Relaxed point defects in AlMg4Ag3In2S10 (C2)

Each is one defect in a periodic cell, named by the atoms that it adds and removes. Nearby atoms may have rearranged, and its site needn't be the most stable one. Unless it was free, the lattice is the bulk crystal's, which may come from another functional.

One S vacancy (Ag9Al3In6Mg12S29, charge +2), loosely relaxed in r2SCAN:
59
Lattice="6.2606 -8.6788 0.1191 6.2606 8.6788 0.1191 0.1724 0 12.7768" pbc="T T T"
Al 6.252 2.92 0.124
S 1.762 -1.259 0.525
S 8.008 -4.195 0.606
S 8.038 1.68 0.708
Mg 3.769 0.013 1.235
Mg 9.945 -2.935 1.34
Mg 9.999 2.943 1.43
S 5.664 -7.329 1.766
S 5.641 -1.513 1.831
S 5.597 4.276 1.858
Ag 7.609 -5.787 2.541
Ag 7.565 0.025 2.577
Ag 7.442 5.932 2.656
S 3.163 -4.315 3.198
S 3.144 1.299 3.196
S 9.422 -1.56 3.315
In 11.617 -0.569 3.398
In 5.002 2.757 3.831
In 5.076 -2.892 3.891
S 6.985 -4.276 4.461
S 6.983 1.517 4.544
S 6.941 7.256 4.776
Mg 2.572 0.016 5.172
Mg 8.236 3.416 5.152
Mg 8.818 -2.919 5.295
S 4.385 4.247 5.716
S 4.402 -1.466 5.77
Ag 6.334 0.036 6.52
Ag 6.81 -5.386 6.634
Ag 6.376 5.502 6.598
S 2.059 1.406 7.101
S 8.283 -1.508 7.239
S 8.437 4.25 7.352
Mg 3.953 -2.828 7.74
Mg 3.916 2.885 7.705
Mg 10.051 -0.348 8.314
S 5.822 7.209 8.416
S 5.674 -4.299 8.53
S 5.706 1.486 8.48
In 1.416 -0.058 8.972
In 7.589 -2.971 9.156
In 7.597 2.797 9.172
S 3.264 4.285 9.606
S 3.275 -1.506 9.665
S 9.501 1.363 9.859
Ag 5.117 5.823 10.424
Ag 5.11 -5.777 10.497
Ag 5.133 0.024 10.469
S 7.089 -7.301 11.083
S 7.073 -1.522 11.184
S 7.059 4.263 11.175
Mg 2.693 2.932 11.532
Mg 2.664 -2.866 11.574
Mg 8.892 0.05 11.814
S 4.612 -4.14 12.374
S 4.636 1.671 12.357
S 10.892 -1.252 12.477
Al 0.194 0.017 12.648
Al 6.412 -2.895 12.885

One S vacancy (Ag9Al3In6Mg12S29, charge -2), relaxed in r2SCAN:
59
Lattice="6.2606 -8.6788 0.1191 6.2606 8.6788 0.1191 0.1724 0 12.7768" pbc="T T T"
Al 6.284 2.936 0.136
Al 6.343 -2.832 0.204
S 1.874 -1.241 0.518
S 8.133 -4.123 0.724
S 8.095 1.736 0.75
Mg 3.831 0.06 1.298
Mg 10.133 2.963 1.428
Mg 10.088 -2.772 1.451
S 5.703 -7.285 1.783
S 5.658 4.279 1.875
S 5.627 -1.547 1.962
Ag 7.634 -0.01 2.629
Ag 7.641 5.8 2.61
Ag 7.625 -5.764 2.668
S 3.254 -4.447 3.299
S 3.293 1.347 3.275
S 9.565 -1.456 3.389
In 5.16 2.838 3.945
In 5.149 -2.991 3.997
In 11.311 0.236 4.262
S 6.985 7.341 4.475
S 7.084 1.508 4.606
S 6.994 -4.381 4.681
Mg 2.574 -0.06 5.186
Mg 8.824 -2.854 5.257
Mg 8.923 2.871 5.385
S 4.406 -1.541 5.843
S 4.386 4.29 5.758
Ag 5.299 -6.559 6.101
Ag 6.31 5.897 6.427
Ag 6.412 -0.048 6.579
S 1.964 1.393 7.04
S 8.519 -1.341 7.109
S 8.181 4.298 7.238
Mg 3.966 -3.123 7.712
Mg 3.763 2.923 7.719
S 5.508 -4.964 7.92
Mg 10.227 0.143 7.912
S 5.61 1.516 8.467
S 5.738 7.336 8.475
In 7.104 -2.875 8.905
In 1.45 -0.063 8.952
In 7.542 2.824 9.121
S 3.305 -1.612 9.586
S 9.298 -4.354 9.677
S 9.419 1.392 9.861
Ag 5.142 -5.648 10.292
Ag 4.942 5.756 10.315
Ag 5.181 -0.056 10.428
S 7.134 -7.306 11.132
S 7.053 4.301 11.177
S 7.118 -1.391 11.42
Mg 2.696 3.026 11.538
Mg 2.729 -2.862 11.574
Mg 8.964 0.078 11.848
S 4.732 -4.121 12.34
S 4.66 1.691 12.349
S 10.978 -1.242 12.443
Al 0.242 0.034 12.752

One S vacancy (Ag9Al3In6Mg12S29, charge +1, atomic moments summing to 0.6 μB), relaxed in r2SCAN:
59
Lattice="6.2606 -8.6788 0.1191 6.2606 8.6788 0.1191 0.1724 0 12.7768" pbc="T T T"
Al 6.22 2.931 0.135
S 1.786 -1.233 0.481
S 8.019 -4.143 0.609
S 8.013 1.701 0.703
Mg 3.752 0.027 1.242
Mg 9.922 -2.849 1.427
Mg 10.015 2.952 1.381
S 5.634 -7.233 1.719
S 5.627 -1.499 1.821
S 5.567 4.272 1.862
Ag 7.588 -5.799 2.504
Ag 7.562 0.058 2.592
Ag 7.569 5.872 2.618
S 3.23 -4.349 3.188
In 11.73 -0.827 3.187
S 3.121 1.291 3.215
S 9.314 -1.537 3.398
In 4.961 2.771 3.833
In 5.112 -2.902 3.879
S 6.977 -4.333 4.478
S 6.972 1.593 4.538
S 7.038 7.145 4.838
Mg 8.153 3.557 5.115
Mg 2.582 -0.048 5.182
Mg 8.777 -2.927 5.297
S 4.358 4.247 5.741
S 4.482 -1.462 5.767
Ag 6.388 0.086 6.498
Ag 6.38 5.472 6.618
Ag 6.812 -5.417 6.662
S 2.081 1.387 7.102
S 8.278 -1.513 7.263
S 8.465 4.224 7.371
Mg 3.966 -2.834 7.709
Mg 3.916 2.881 7.72
Mg 10.06 -0.357 8.316
S 5.819 7.188 8.444
S 5.68 -4.299 8.539
S 5.719 1.492 8.483
In 1.409 -0.06 8.971
In 7.588 -2.967 9.17
In 7.609 2.794 9.188
S 3.283 -1.507 9.627
S 3.249 4.273 9.621
S 9.509 1.356 9.868
Ag 5.137 -5.791 10.509
Ag 5.118 0.031 10.462
Ag 5.1 5.812 10.453
S 7.09 -7.326 11.092
S 7.063 -1.504 11.179
S 7.057 4.264 11.179
Mg 2.653 -2.834 11.55
Mg 2.656 2.943 11.559
Mg 8.881 0.06 11.828
S 4.601 -4.103 12.332
S 4.611 1.676 12.347
S 10.86 -1.241 12.46
Al 6.415 -8.64 12.829
Al 6.402 -2.878 12.881

One S vacancy (Ag9Al3In6Mg12S29, charge -1, atomic moments summing to 0.5 μB), loosely relaxed in r2SCAN:
59
Lattice="6.2606 -8.6788 0.1191 6.2606 8.6788 0.1191 0.1724 0 12.7768" pbc="T T T"
Al 6.294 -2.893 0.121
Al 6.275 2.904 0.129
S 1.825 -1.245 0.523
S 8.103 -4.121 0.691
S 8.069 1.656 0.686
Mg 3.786 0.047 1.308
Mg 10.085 2.93 1.41
Mg 10.068 -2.795 1.496
S 5.704 -7.254 1.73
S 5.643 -1.548 1.855
S 5.666 4.259 1.861
Ag 7.648 -0.034 2.622
Ag 7.609 -5.758 2.673
Ag 7.592 5.835 2.672
S 3.298 1.369 3.275
S 9.503 -1.528 3.45
S 9.492 4.226 3.399
In 5.132 -2.992 3.921
In 5.196 2.823 3.948
In 11.239 0.318 4.275
S 6.92 7.393 4.513
S 7.134 1.499 4.603
S 6.904 -4.435 4.727
Mg 2.528 -0.017 5.17
Mg 8.774 -2.95 5.279
Mg 9.038 2.801 5.385
S 4.4 -1.496 5.767
S 4.404 4.274 5.779
Ag 5.383 -6.401 6.305
Ag 6.353 5.858 6.431
Ag 6.394 -0.037 6.522
S 1.904 1.447 7.049
S 8.42 -1.444 7.229
S 8.26 4.278 7.225
Mg 3.899 -2.966 7.678
Mg 3.801 2.86 7.683
Mg 10.223 0.174 7.843
S 5.772 -4.403 8.243
S 5.65 1.497 8.452
S 5.691 7.318 8.458
In 1.383 -0.049 8.922
In 7.568 -2.953 9.017
In 7.569 2.836 9.103
S 3.251 -1.557 9.589
S 9.453 -4.421 9.733
S 9.446 1.391 9.826
Ag 5.151 -5.702 10.321
Ag 5.131 -0.018 10.416
Ag 5.057 5.794 10.381
S 7.103 -7.323 11.099
S 7.079 -1.545 11.164
S 7.058 4.271 11.173
Mg 2.68 -2.839 11.573
Mg 2.659 2.955 11.594
Mg 8.928 0.025 11.753
S 4.66 -4.129 12.318
S 4.644 1.658 12.345
S 10.923 -1.252 12.469
Al 0.202 0.034 12.743

One Mg vacancy (Ag9Al3In6Mg11S30, charge -2), relaxed in r2SCAN:
59
Lattice="6.2606 -8.6788 0.1191 6.2606 8.6788 0.1191 0.1724 0 12.7768" pbc="T T T"
Al 6.265 8.629 0.121
Al 6.264 -2.89 0.179
S 1.761 -1.223 0.54
S 8.061 -4.172 0.661
S 8.053 1.678 0.663
Mg 10.018 -2.874 1.422
Mg 10.007 2.957 1.424
S 5.596 -7.311 1.827
S 5.603 -1.52 1.803
S 5.629 4.277 1.86
Ag 7.594 5.852 2.546
Ag 7.659 -5.829 2.645
Ag 7.512 -0.04 2.564
S 3.224 1.289 3.176
S 9.461 -1.531 3.379
S 9.463 4.278 3.38
In 5.109 -2.884 3.796
In 4.99 2.753 3.847
In 11.356 -0.055 3.991
S 6.97 -4.275 4.549
S 6.998 1.527 4.52
S 6.986 7.295 4.579
Mg 2.578 0.041 5.104
Mg 8.809 -2.922 5.296
Mg 8.799 2.906 5.283
S 4.386 -1.504 5.746
S 4.398 4.276 5.76
S 10.635 1.392 5.881
Ag 6.358 -5.795 6.497
Ag 6.348 0.005 6.453
Ag 6.335 5.786 6.52
S 2.061 1.384 7.128
S 8.314 -1.512 7.256
S 8.325 4.294 7.255
Mg 3.912 -2.882 7.7
Mg 3.904 2.883 7.705
Mg 10.158 -0.011 7.831
S 5.716 -4.287 8.466
S 5.727 1.494 8.452
S 5.715 7.295 8.494
In 1.385 -0.056 9.022
In 7.631 -2.963 9.147
In 7.608 2.859 9.138
S 3.269 -1.528 9.638
S 3.238 4.221 9.655
S 9.479 1.351 9.757
Ag 5.105 -5.788 10.427
Ag 5.105 0.083 10.507
Ag 5.114 5.774 10.452
S 7.055 -7.318 11.166
S 7.067 -1.548 11.175
S 7.112 4.285 11.175
Mg 2.735 2.863 11.647
Mg 2.68 -2.769 11.667
Mg 8.88 0.06 11.734
S 4.641 -4.147 12.346
S 4.654 1.653 12.401
S 10.835 -1.238 12.469
Al 6.381 2.901 12.884

One Mg vacancy (Ag9Al3In6Mg11S30, charge -1, atomic moments summing to 0.7 μB), relaxed in r2SCAN:
59
Lattice="6.2606 -8.6788 0.1191 6.2606 8.6788 0.1191 0.1724 0 12.7768" pbc="T T T"
Al 6.256 8.63 0.124
Al 6.259 -2.89 0.182
S 1.756 -1.225 0.564
S 8.053 -4.179 0.676
S 8.047 1.664 0.684
Mg 10.015 -2.874 1.419
Mg 10.012 2.951 1.424
S 5.603 -7.31 1.833
S 5.598 -1.523 1.812
S 5.63 4.265 1.852
Ag 7.502 -0.028 2.582
Ag 7.58 5.863 2.553
Ag 7.661 -5.802 2.669
S 3.219 1.298 3.138
S 9.45 -1.533 3.375
S 9.445 4.277 3.375
In 5.102 -2.894 3.794
In 4.982 2.764 3.846
In 11.335 -0.048 3.986
S 6.962 -4.289 4.567
S 6.977 1.516 4.551
S 6.982 7.293 4.567
Mg 2.591 0.033 5.086
Mg 8.809 -2.92 5.297
Mg 8.807 2.903 5.288
S 4.393 -1.503 5.744
S 4.405 4.28 5.757
S 10.64 1.393 5.884
Ag 6.358 -5.794 6.52
Ag 6.345 0.014 6.473
Ag 6.339 5.802 6.504
S 2.069 1.376 7.109
S 8.309 -1.513 7.259
S 8.316 4.298 7.251
Mg 3.908 -2.883 7.701
Mg 3.888 2.89 7.704
Mg 10.152 -0.01 7.831
S 5.736 1.498 8.45
S 5.718 -4.288 8.462
S 5.724 7.29 8.468
In 1.39 -0.054 9.013
In 7.638 2.869 9.148
In 7.636 -2.967 9.153
S 3.276 -1.524 9.649
S 3.244 4.218 9.664
S 9.489 1.35 9.767
Ag 5.116 -5.78 10.423
Ag 5.12 5.789 10.428
Ag 5.113 0.099 10.46
S 7.059 -7.329 11.166
S 7.063 -1.548 11.179
S 7.109 4.286 11.175
Mg 2.682 -2.775 11.679
Mg 8.884 0.052 11.741
Mg 2.718 2.862 11.65
S 4.643 -4.154 12.345
S 4.672 1.634 12.364
S 10.842 -1.25 12.46
Al 6.399 2.898 12.88

One Al vacancy (Ag9Al2In6Mg12S30, charge -3), loosely relaxed in r2SCAN:
59
Lattice="6.2606 -8.6788 0.1191 6.2606 8.6788 0.1191 0.1724 0 12.7768" pbc="T T T"
S 1.905 -1.231 0.474
S 8.044 -4.21 0.674
S 8.031 1.674 0.661
Mg 3.748 -0.035 1.24
Mg 9.977 -2.799 1.351
Mg 10.054 2.896 1.487
S 5.687 -1.562 1.846
S 5.539 -7.305 1.878
S 5.633 4.298 1.851
Ag 7.713 5.927 2.453
Ag 7.416 -5.867 2.631
Ag 7.655 0.005 2.584
S 3.218 1.356 3.21
S 9.466 -1.564 3.423
S 9.429 4.266 3.422
In 5.073 2.844 3.838
In 5.094 -2.985 3.872
In 11.348 0.024 3.912
S 6.983 1.508 4.541
S 6.949 7.279 4.526
S 7.008 -4.279 4.594
Mg 2.517 -0.026 5.107
Mg 8.825 -2.889 5.331
Mg 8.819 2.86 5.327
S 4.386 -1.495 5.727
S 4.401 4.269 5.756
S 10.614 1.345 5.938
Ag 6.346 -5.862 6.508
Ag 6.344 0.001 6.509
Ag 6.34 5.835 6.51
S 2.079 1.345 7.074
S 8.308 -1.495 7.282
S 8.291 4.272 7.254
Mg 3.867 -2.887 7.679
Mg 3.875 2.858 7.683
Mg 10.175 -0.027 7.906
S 5.685 -4.276 8.418
S 5.712 1.508 8.475
S 5.741 7.278 8.493
In 7.603 -2.983 9.138
In 1.345 0.023 9.099
In 7.623 2.846 9.173
S 3.228 -1.565 9.591
S 3.266 4.265 9.589
S 9.476 1.357 9.802
Ag 5.276 -5.863 10.384
Ag 5.039 0 10.432
Ag 4.978 5.92 10.569
S 7.156 -7.298 11.137
S 7.011 -1.564 11.166
S 7.063 4.299 11.161
Mg 2.644 2.899 11.528
Mg 2.721 -2.799 11.662
Mg 8.949 -0.034 11.772
S 4.652 -4.212 12.342
S 4.665 1.673 12.351
S 10.793 -1.229 12.54
Al 6.435 -2.966 12.894
Al 6.434 2.945 12.894

One Al vacancy (Ag9Al2In6Mg12S30, charge -2, atomic moments summing to 0.7 μB), loosely relaxed in r2SCAN:
59
Lattice="6.2606 -8.6788 0.1191 6.2606 8.6788 0.1191 0.1724 0 12.7768" pbc="T T T"
Al 6.263 -2.957 0.118
S 1.869 -1.24 0.547
S 8.052 -4.2 0.669
S 8.037 1.662 0.66
Mg 9.993 -2.79 1.329
Mg 3.756 -0.012 1.258
Mg 10.055 2.886 1.469
S 5.537 -7.336 1.846
S 5.671 -1.558 1.844
S 5.628 4.295 1.842
Ag 7.664 5.911 2.531
Ag 7.407 -5.869 2.599
Ag 7.635 0.002 2.585
S 3.201 1.365 3.221
S 9.467 -1.563 3.394
S 9.434 4.266 3.399
In 5.068 2.844 3.845
In 5.097 -2.978 3.877
In 11.31 0.041 3.916
S 6.978 1.51 4.537
S 6.941 7.299 4.536
S 7.004 -4.298 4.572
Mg 2.544 -0.019 5.129
Mg 8.817 -2.896 5.31
Mg 8.807 2.872 5.321
S 4.388 -1.509 5.745
S 4.411 4.286 5.757
S 10.611 1.36 5.931
Ag 6.344 -5.846 6.502
Ag 6.344 0.005 6.505
Ag 6.345 5.862 6.504
S 2.075 1.355 7.084
S 8.305 -1.507 7.27
S 8.286 4.289 7.254
Mg 3.883 -2.902 7.706
Mg 3.888 2.859 7.683
Mg 10.148 -0.016 7.887
S 5.694 -4.306 8.448
S 5.72 1.506 8.476
S 5.747 7.293 8.48
In 7.602 -2.981 9.135
In 1.38 0.031 9.098
In 7.628 2.846 9.166
S 3.229 -1.566 9.62
S 3.26 4.252 9.6
S 9.493 1.365 9.796
Ag 5.283 -5.872 10.429
Ag 5.061 -0.002 10.426
Ag 4.985 5.913 10.486
S 7.163 -7.341 11.175
S 7.027 -1.562 11.168
S 7.06 4.296 11.168
Mg 2.646 2.888 11.546
Mg 2.702 -2.799 11.677
Mg 8.949 -0.021 11.757
S 4.644 -4.198 12.348
S 4.663 1.661 12.35
S 10.843 -1.23 12.471
Al 6.436 2.928 12.894

One In vacancy (Ag9Al3In5Mg12S30, charge -3), relaxed in r2SCAN:
59
Lattice="6.2606 -8.6788 0.1191 6.2606 8.6788 0.1191 0.1724 0 12.7768" pbc="T T T"
Al 6.238 -8.629 0.136
Al 6.247 -2.898 0.136
Al 6.25 2.904 0.153
S 1.788 -1.253 0.503
S 8.055 -4.124 0.668
S 8.025 1.642 0.706
Mg 3.708 0.035 1.334
Mg 9.996 -2.757 1.528
Mg 10.09 2.866 1.451
S 5.629 -7.308 1.756
S 5.585 -1.535 1.84
S 5.63 4.285 1.835
Ag 7.462 -5.838 2.626
Ag 7.685 -0.112 2.663
Ag 7.608 5.902 2.805
S 3.21 1.387 3.266
S 9.558 -1.479 3.403
S 9.465 4.235 3.366
In 5.092 -3.004 3.908
In 5.072 2.881 3.909
S 6.983 1.54 4.515
S 6.807 7.479 4.456
S 7.014 -4.287 4.604
Mg 2.425 -0.111 5.11
Mg 8.856 -2.809 5.196
Mg 8.884 2.822 5.344
S 4.397 -1.496 5.753
S 4.396 4.319 5.791
S 10.601 1.349 5.895
Ag 6.477 5.947 6.303
Ag 6.195 -5.898 6.476
Ag 6.387 0.011 6.455
S 2.084 1.383 7.091
S 8.326 -1.493 7.267
S 8.267 4.315 7.253
Mg 3.905 -2.933 7.67
Mg 3.902 2.878 7.682
Mg 10.209 0.036 7.77
S 5.731 -4.293 8.47
S 5.727 1.498 8.469
S 5.717 7.249 8.466
In 1.362 -0.07 8.928
In 7.635 -2.943 9.101
In 7.671 2.814 9.1
S 3.249 -1.559 9.608
S 3.233 4.223 9.644
S 9.496 1.312 9.809
Ag 5.128 -5.806 10.416
Ag 5.104 0 10.416
Ag 5.122 5.774 10.415
S 7.109 -7.344 11.109
S 7.071 -1.531 11.187
S 7.084 4.229 11.172
Mg 2.664 -2.842 11.589
Mg 2.637 2.937 11.619
Mg 8.935 0.034 11.793
S 4.622 -4.143 12.343
S 10.902 -1.271 12.444
S 4.622 1.642 12.363

One In vacancy (Ag9Al3In5Mg12S30, charge -2, atomic moments summing to 0.7 μB), relaxed in r2SCAN:
59
Lattice="6.2606 -8.6788 0.1191 6.2606 8.6788 0.1191 0.1724 0 12.7768" pbc="T T T"
Al 6.254 -2.886 0.133
Al 6.26 2.882 0.135
Al 6.215 -8.609 0.153
S 1.782 -1.229 0.526
S 8.051 -4.123 0.673
S 8.038 1.634 0.707
Mg 3.735 0.048 1.327
Mg 9.99 -2.766 1.508
Mg 10.085 2.883 1.452
S 5.607 -7.314 1.8
S 5.6 4.249 1.826
S 5.62 -1.512 1.85
Ag 7.439 -5.816 2.617
Ag 7.568 5.8 2.626
Ag 7.743 -0.132 2.683
S 3.185 1.395 3.259
S 9.638 -1.498 3.426
S 9.443 4.274 3.385
In 5.095 -2.961 3.911
In 5.078 2.855 3.927
S 6.999 1.514 4.517
S 6.885 7.295 4.46
S 7 -4.265 4.601
Mg 2.396 0.005 5.141
Mg 8.865 -2.82 5.213
Mg 8.935 2.764 5.314
S 4.318 -1.465 5.737
S 10.687 1.28 5.839
S 4.412 4.314 5.797
Ag 6.529 5.906 6.399
Ag 6.133 -5.829 6.487
Ag 6.345 -0.015 6.451
S 2.03 1.423 7.116
S 8.305 4.274 7.222
S 8.315 -1.487 7.254
Mg 3.894 -2.905 7.678
Mg 3.895 2.881 7.694
Mg 10.202 0.031 7.759
S 5.717 -4.263 8.477
S 5.718 1.49 8.459
S 5.718 7.248 8.458
In 1.35 -0.053 8.962
In 7.638 -2.933 9.103
In 7.652 2.807 9.101
S 3.231 -1.545 9.618
S 3.232 4.233 9.644
S 9.507 1.328 9.783
Ag 5.119 -5.775 10.425
Ag 5.111 -0.005 10.414
Ag 5.121 5.772 10.417
S 7.089 -7.327 11.13
S 7.08 -1.525 11.183
S 7.087 4.229 11.17
Mg 2.658 -2.832 11.598
Mg 2.641 2.944 11.617
Mg 8.946 0.044 11.769
S 4.616 -4.124 12.359
S 10.906 -1.27 12.441
S 4.623 1.637 12.351

One interstitial S atom (Ag9Al3In6Mg12S31, charge -2), loosely relaxed in r2SCAN:
61
Lattice="6.2606 -8.6788 0.1191 6.2606 8.6788 0.1191 0.1724 0 12.7768" pbc="T T T"
Al 6.187 -2.84 0.143
Al 6.252 -8.54 0.175
S 1.969 -0.743 0.585
S 7.977 1.669 0.629
S 8 -4.068 0.674
S 6.661 5.144 0.88
Mg 4.182 5.626 1.248
Mg 3.851 0.655 1.362
Mg 9.889 2.998 1.387
S 5.538 -1.424 1.844
S 4.527 3.157 1.842
S 5.534 -7.213 1.899
Ag 7.669 -0.092 2.496
Ag 7.698 -5.813 2.64
Ag 7.866 6.257 2.771
S 3.199 -4.372 3.263
S 9.538 -1.661 3.263
S 2.96 1.069 3.647
In 5.072 -2.892 3.879
In 11.292 -0.073 3.976
In 4.876 2.56 4.191
S 6.997 1.42 4.477
S 6.961 -4.269 4.553
S 6.772 7.178 4.76
Mg 8.835 -2.944 5.242
Mg 8.777 2.862 5.208
Mg 2.359 -0.254 5.5
S 4.338 -1.616 5.886
S 10.596 1.373 5.857
S 4.3 4.204 5.918
Ag 6.424 -0.193 6.333
Ag 6.292 -5.789 6.494
Ag 6.285 5.6 6.718
S 8.344 -1.585 7.227
S 8.326 4.192 7.167
S 1.925 1.353 7.285
Mg 3.807 -2.981 7.845
Mg 10.15 -0.052 7.798
Mg 3.803 2.798 7.846
S 5.654 1.328 8.234
S 5.687 -4.317 8.5
S 5.66 7.265 8.521
In 7.539 2.664 8.95
In 7.602 -2.977 9.144
In 1.268 -0.076 9.176
S 9.46 1.281 9.702
S 3.213 4.257 9.704
S 3.05 -1.663 9.778
Ag 5.025 -0.158 10.189
Ag 4.892 -5.712 10.479
Ag 5.154 5.76 10.519
S 7.074 4.091 10.836
S 6.944 -7.177 11.186
S 7.038 -1.524 11.153
Mg 8.895 0.063 11.73
Mg 2.664 2.935 11.679
Mg 2.302 -2.833 11.894
S 4.726 1.625 11.958
S 4.511 -4.038 12.376
S 10.904 -1.151 12.484
Al 6.36 3.063 12.873

One interstitial S atom (Ag9Al3In6Mg12S31, charge -1, atomic moments summing to 0.7 μB), loosely relaxed in r2SCAN:
61
Lattice="6.2606 -8.6788 0.1191 6.2606 8.6788 0.1191 0.1724 0 12.7768" pbc="T T T"
Al 6.213 -8.571 0.134
S 1.884 -0.932 0.502
S 7.961 1.697 0.647
S 7.987 -4.083 0.66
S 6.456 5.089 1.049
Mg 3.852 0.292 1.324
Mg 10.226 -2.908 1.373
Mg 9.935 2.96 1.399
S 5.573 -1.496 1.849
S 5.582 -7.239 1.88
S 4.599 3.449 1.985
Ag 7.617 -0.042 2.512
Ag 7.742 -5.816 2.593
Ag 7.961 6.21 2.741
S 3.223 -4.404 3.264
S 9.483 -1.582 3.318
S 3.056 1.095 3.49
In 5.104 -2.948 3.911
In 11.303 -0.056 3.991
In 4.927 2.575 4.249
S 7.007 -4.309 4.537
S 7.015 1.414 4.529
S 6.821 7.196 4.691
Mg 8.793 2.868 5.244
Mg 8.833 -2.936 5.267
Mg 2.405 -0.212 5.391
S 4.362 -1.589 5.844
S 10.623 1.389 5.872
S 4.304 4.214 5.943
Ag 6.401 -0.147 6.431
Ag 6.333 -5.794 6.496
Ag 6.29 5.652 6.657
S 8.339 -1.57 7.24
S 1.97 1.339 7.224
S 8.315 4.229 7.178
Mg 3.84 -2.964 7.801
Mg 10.143 -0.034 7.807
Mg 3.804 2.808 7.859
S 5.657 1.368 8.331
S 5.698 -4.319 8.48
S 5.658 7.267 8.5
In 7.561 2.715 8.969
In 7.602 -2.976 9.137
In 1.288 -0.091 9.109
S 3.087 -1.653 9.732
S 9.456 1.312 9.712
S 3.205 4.251 9.719
Ag 4.999 -0.105 10.281
Ag 4.954 -5.734 10.448
Ag 5.103 5.803 10.495
S 7.02 4.122 10.9
S 7.012 -1.526 11.15
S 6.968 -7.224 11.163
Mg 8.838 0.092 11.714
Mg 2.63 2.924 11.669
Mg 2.359 -2.899 11.771
S 4.666 1.61 12.134
S 4.508 -4.084 12.361
S 10.842 -1.13 12.453
Al 6.348 -2.87 12.886
Al 6.344 3.033 12.871

One interstitial Ag atom (Ag10Al3In6Mg12S30, charge +1), relaxed in r2SCAN:
61
Lattice="6.2606 -8.6788 0.1191 6.2606 8.6788 0.1191 0.1724 0 12.7768" pbc="T T T"
S 1.765 -1.226 0.515
S 8.035 -4.087 0.659
S 8.026 1.665 0.677
Mg 3.738 0.052 1.242
Mg 9.995 -2.815 1.414
Mg 9.979 2.994 1.375
S 5.593 -7.221 1.775
S 5.594 -1.488 1.828
S 5.581 4.278 1.815
Ag 7.617 5.676 2.44
Ag 7.552 -5.71 2.584
Ag 7.533 0.039 2.607
S 3.152 1.393 3.165
S 9.439 -1.477 3.351
S 9.453 4.261 3.374
In 5.041 2.807 3.801
In 5.047 -2.906 3.874
In 11.288 0.044 3.898
S 7.043 7.407 4.245
S 6.956 -4.224 4.534
S 6.953 1.538 4.563
Mg 2.553 0.085 5.123
Mg 8.716 -2.776 5.28
Mg 8.839 2.859 5.27
S 4.341 -1.441 5.734
S 4.146 4.188 5.683
S 10.677 1.394 5.866
Ag 6.321 -5.72 6.483
Ag 6.314 0.004 6.506
Ag 6.341 7.201 6.463
Ag 6.305 4.487 6.572
S 1.975 1.395 7.122
S 8.306 -1.432 7.262
S 8.51 4.175 7.333
Mg 3.943 -2.787 7.718
Mg 3.809 2.85 7.738
Mg 10.111 0.076 7.866
S 5.709 -4.233 8.456
S 5.702 1.536 8.452
S 5.634 7.378 8.692
In 7.611 -2.908 9.119
In 1.372 0.031 9.082
In 7.63 2.785 9.213
S 3.223 -1.484 9.643
S 3.208 4.266 9.627
S 9.522 1.37 9.836
Ag 5.117 -5.711 10.411
Ag 5.116 0.032 10.411
Ag 5.056 5.695 10.536
S 7.059 -7.236 11.2
S 7.057 -1.492 11.166
S 7.072 4.267 11.184
Mg 2.655 -2.818 11.578
Mg 2.662 2.993 11.615
Mg 8.913 0.042 11.76
S 4.614 -4.088 12.332
S 4.617 1.672 12.321
S 10.895 -1.23 12.47
Al 6.414 -8.635 12.883
Al 6.41 -2.847 12.886
Al 6.409 2.903 12.89

One interstitial Mg atom (Ag9Al3In6Mg13S30, charge +2), loosely relaxed in r2SCAN:
61
Lattice="6.2606 -8.6788 0.1191 6.2606 8.6788 0.1191 0.1724 0 12.7768" pbc="T T T"
Al 6.324 2.905 0.13
S 1.877 -1.229 0.51
S 8.138 -4.133 0.648
S 8.126 1.664 0.659
Mg 3.845 0.043 1.278
Mg 10.102 -2.85 1.423
Mg 10.095 2.95 1.374
S 5.712 -7.283 1.8
S 5.704 -1.544 1.808
S 5.7 4.271 1.843
Ag 7.683 -5.793 2.541
Ag 7.64 -0.001 2.541
Ag 7.665 5.796 2.533
S 3.284 -4.409 3.216
S 3.281 1.374 3.225
S 9.535 -1.489 3.365
In 5.143 -2.932 3.847
In 11.475 -0.085 3.898
In 5.174 2.827 3.865
S 7.073 -4.301 4.528
S 7.084 1.485 4.513
S 7.096 7.286 4.51
Mg 2.649 -0.001 5.122
Mg 8.837 2.924 5.231
Mg 8.912 -2.883 5.261
S 4.493 -1.464 5.71
S 4.443 4.268 5.74
S 10.839 1.46 5.869
Mg 6.553 -5.738 6.378
Ag 6.235 5.907 6.426
Ag 6.447 0.028 6.466
S 2.052 1.445 7.062
S 8.375 -1.495 7.2
S 8.299 4.343 7.241
Mg 3.956 -2.792 7.653
Mg 3.968 2.885 7.68
Mg 10.234 -0.096 7.814
Ag 10.228 2.874 7.981
S 5.911 -4.227 8.269
S 5.718 1.438 8.434
S 5.791 7.259 8.486
In 1.424 -0.057 8.991
In 7.832 -2.885 9.148
In 7.502 2.843 9.184
S 3.317 -1.513 9.607
S 3.331 4.218 9.627
S 9.466 1.286 9.776
Ag 5.234 -5.772 10.38
Ag 5.166 0.009 10.449
Ag 5.15 5.785 10.449
S 7.147 -7.307 11.132
S 7.133 -1.53 11.145
S 7.128 4.286 11.187
Mg 2.749 -2.828 11.572
Mg 2.754 2.928 11.605
Mg 8.985 0.001 11.803
S 4.714 -4.149 12.28
S 4.718 1.648 12.343
S 10.974 -1.252 12.472
Al 0.25 0.006 12.747
Al 6.508 -2.912 12.865
